Relaxed structures: Pm-3m Ca3PN(110) on Pm-3m SrTiO3(110)

2 cells of Ca3PN(110) on 3 of SrTiO3(110), with [1-10] along [1-11]; the film is strained by +1.7% and +1.7% in the plane and −0.8% along its normal. The learned potential PET-MAD placed the film on the substrate, for up to three pairs of terminations. DFT then relaxed up to 6 Å on each side of the interface, with the rest of the substrate held and the rest of the film rigid, and the same atoms of each slab alone.

The interface (42 Ca, 14 N, 63 O, 14 P, 21 Sr and 21 Ti atoms), relaxed in r2SCAN+rVV10:
175
Lattice="3.902 5.5182 0 -7.804 5.5182 0 0 0 56" pbc="T T F"
O -5.85 4.438 6.789
O -1.948 4.438 6.789
O 1.954 4.438 6.789
O 0.002 2.602 7.695
O -3.9 8.12 7.695
O 0.002 8.12 7.695
Ti -1.95 3.034 7.818
Ti 1.952 3.034 7.818
Ti -1.95 8.552 7.818
Sr 0.002 0.075 7.871
Sr -3.901 5.593 7.871
Sr 0.001 5.593 7.871
O -5.852 6.721 9.108
O -1.95 6.721 9.108
O 1.952 6.721 9.108
O -1.952 3.964 9.368
O 1.951 3.964 9.368
O -1.952 9.482 9.368
Sr -3.901 2.793 10.641
Sr 0.001 2.793 10.641
O -3.902 5.501 10.603
O 0 5.502 10.603
Ti -5.851 5.583 10.595
Ti -1.949 5.583 10.595
Ti 1.953 5.583 10.595
Sr -3.901 8.312 10.641
O -3.902 11.02 10.603
O -1.951 1.38 11.988
O -5.853 4.139 11.988
O -1.951 4.139 11.988
O 1.951 4.139 11.988
O -5.853 6.898 11.988
O -1.951 6.898 11.988
Sr 0 0 13.367
O -3.902 2.759 13.367
Ti -1.951 2.759 13.367
O 0 2.759 13.367
Ti 1.951 2.759 13.367
Sr -3.902 5.518 13.367
Sr 0 5.518 13.367
O -3.902 8.277 13.367
Ti -1.951 8.277 13.367
O -1.951 1.38 14.747
O -5.853 4.139 14.747
O -1.951 4.139 14.747
O 1.951 4.139 14.747
O -5.853 6.898 14.747
O -1.951 6.898 14.747
O 0 0 16.127
Sr -3.902 2.759 16.127
Sr 0 2.759 16.127
Ti -5.853 5.518 16.127
O -3.902 5.518 16.127
Ti -1.951 5.518 16.127
O 0 5.518 16.127
Ti 1.951 5.518 16.127
Sr -3.902 8.277 16.127
O -1.951 1.38 17.506
O -5.853 4.139 17.506
O -1.951 4.139 17.506
O 1.951 4.139 17.506
O -5.853 6.898 17.506
O -1.951 6.898 17.506
Sr 0 0 18.886
O -3.902 2.759 18.886
Ti -1.951 2.759 18.886
O 0 2.759 18.886
Ti 1.951 2.759 18.886
Sr -3.902 5.518 18.886
Sr 0 5.518 18.886
O -3.902 8.277 18.886
Ti -1.951 8.277 18.886
O -5.842 4.19 20.225
O -1.953 4.182 20.232
O 1.953 4.152 20.266
O -1.925 1.412 20.375
O -5.87 6.932 20.377
O -1.955 6.956 20.373
Sr 0.002 2.747 21.531
Ti -5.867 5.519 21.647
O 0.011 5.507 21.638
Ti -1.922 5.555 21.641
Sr -3.915 8.275 21.591
Sr 0.008 8.267 21.558
O -3.893 5.507 21.704
Ti 1.948 5.53 21.66
O -3.908 10.942 21.708
O -1.903 9.377 22.837
O -1.896 3.881 22.855
O 1.811 3.892 22.96
O -5.896 6.603 23.279
O -1.882 6.605 23.262
O 1.975 6.608 23.268
Ti -1.987 2.847 24.305
Sr -3.835 5.481 24.264
Ti -1.935 8.406 24.337
Ti 1.92 2.784 24.365
O -3.872 8.091 24.353
O 0.025 8.052 24.43
Sr 0.03 5.45 24.479
Sr -3.936 10.921 24.482
O -0.054 2.414 24.748
O -5.769 4.328 25.444
O -1.931 4.201 25.53
O 2.002 4.024 25.66
Ca -0.907 2.864 27.175
Ca -5.152 5.186 27.445
Ca 2.385 3.481 27.889
N -3.923 7.032 28.395
N 0.123 4.348 28.495
Ca -1.923 5.673 28.588
P 0.152 0.371 28.692
P -3.673 3.101 28.735
Ca 1.208 6.069 29.732
Ca -2.635 8.629 29.854
Ca -0.422 3.065 30.306
Ca -4.911 6.221 30.323
Ca -3.715 3.134 31.659
N -5.774 4.42 31.735
Ca -0.046 0.065 31.765
N -1.816 1.643 31.756
P -1.908 5.797 31.845
P 2.079 3.038 32.007
Ca -0.89 3.003 33.395
Ca -4.792 5.762 33.395
Ca 1.061 5.762 33.395
Ca -2.841 8.521 33.395
P 0.085 0.244 35.044
P -3.817 3.003 35.044
Ca 2.036 3.003 35.044
N 0.085 4.382 35.044
Ca -1.866 5.762 35.044
N -3.817 7.141 35.044
Ca -0.89 3.003 36.691
Ca -4.792 5.762 36.691
Ca 1.061 5.762 36.691
Ca -2.841 8.521 36.691
Ca 0.085 0.244 38.34
N -1.866 1.623 38.34
Ca -3.817 3.003 38.34
P 2.036 3.003 38.34
N -5.768 4.382 38.34
P -1.866 5.762 38.34
Ca -0.89 3.003 39.987
Ca -4.792 5.762 39.987
Ca 1.061 5.762 39.987
Ca -2.841 8.521 39.987
P 0.085 0.244 41.635
P -3.817 3.003 41.635
Ca 2.036 3.003 41.635
N 0.085 4.382 41.635
Ca -1.866 5.762 41.635
N -3.817 7.141 41.635
Ca -0.89 3.003 43.283
Ca -4.792 5.762 43.283
Ca 1.061 5.762 43.283
Ca -2.841 8.521 43.283
P 2.063 3.051 44.848
P -1.839 5.81 44.848
Ca 0.058 0.206 44.911
N -1.851 1.644 44.924
Ca -3.844 2.966 44.911
N -5.753 4.403 44.924
Ca -0.706 3.267 46.263
Ca -4.608 6.026 46.263
Ca 1.237 6.013 46.857
Ca -2.665 8.773 46.857
P 0.182 0.39 47.986
P -3.72 3.149 47.986
Ca 2.143 3.159 48.172
N 0.008 4.278 48.208
Ca -1.759 5.918 48.172
N -3.894 7.037 48.208
Ca -1.118 2.69 49.299
Ca -5.02 5.449 49.299

The strained slab of Pm-3m Ca3PN(110) alone (42 Ca, 14 N and 14 P atoms), relaxed in r2SCAN+rVV10:
70
Lattice="3.902 5.5182 0 -7.804 5.5182 0 0 0 35.84" pbc="T T F"
Ca -1.053 2.674 6.949
Ca -5.013 5.475 6.95
Ca 2.29 3.325 7.995
N 0.074 4.267 8.038
N -3.887 7.068 8.038
P -3.644 3.211 8.211
Ca -1.841 5.76 8.201
P 0.202 0.373 8.254
Ca 1.201 6.085 9.395
Ca -2.548 8.736 9.394
Ca -0.519 3.175 9.982
Ca -4.718 6.145 9.983
N -1.805 1.657 11.308
Ca -3.731 3.086 11.314
N -5.72 4.425 11.307
Ca 0.024 0.12 11.358
P 2.118 3.082 11.44
P -1.801 5.817 11.352
Ca -0.858 3.01 12.983
Ca -4.76 5.769 12.983
Ca 1.093 5.769 12.983
Ca -2.809 8.528 12.983
P 0.118 0.251 14.632
P -3.784 3.01 14.632
Ca 2.069 3.01 14.632
N 0.118 4.39 14.632
Ca -1.833 5.769 14.632
N -3.784 7.149 14.632
Ca -0.858 3.01 16.279
Ca -4.76 5.769 16.279
Ca 1.093 5.769 16.279
Ca -2.809 8.528 16.279
Ca 0.118 0.251 17.927
N -1.833 1.631 17.927
Ca -3.784 3.01 17.927
P 2.069 3.01 17.927
N -5.735 4.39 17.927
P -1.833 5.769 17.927
Ca -0.858 3.01 19.575
Ca -4.76 5.769 19.575
Ca 1.093 5.769 19.575
Ca -2.809 8.528 19.575
P 0.118 0.251 21.223
P -3.784 3.01 21.223
Ca 2.069 3.01 21.223
N 0.118 4.39 21.223
Ca -1.833 5.769 21.223
N -3.784 7.149 21.223
Ca -0.858 3.01 22.871
Ca -4.76 5.769 22.871
Ca 1.093 5.769 22.871
Ca -2.809 8.528 22.871
P 2.095 3.059 24.436
P -1.807 5.818 24.436
Ca 0.091 0.214 24.499
N -1.819 1.652 24.512
Ca -3.811 2.973 24.499
N -5.721 4.411 24.512
Ca -0.674 3.274 25.851
Ca -4.576 6.033 25.851
Ca 1.269 6.021 26.445
Ca -2.633 8.78 26.445
P 0.214 0.397 27.574
P -3.688 3.157 27.574
Ca 2.176 3.167 27.76
N 0.04 4.285 27.796
Ca -1.726 5.926 27.76
N -3.862 7.045 27.796
Ca -1.086 2.698 28.887
Ca -4.988 5.457 28.887
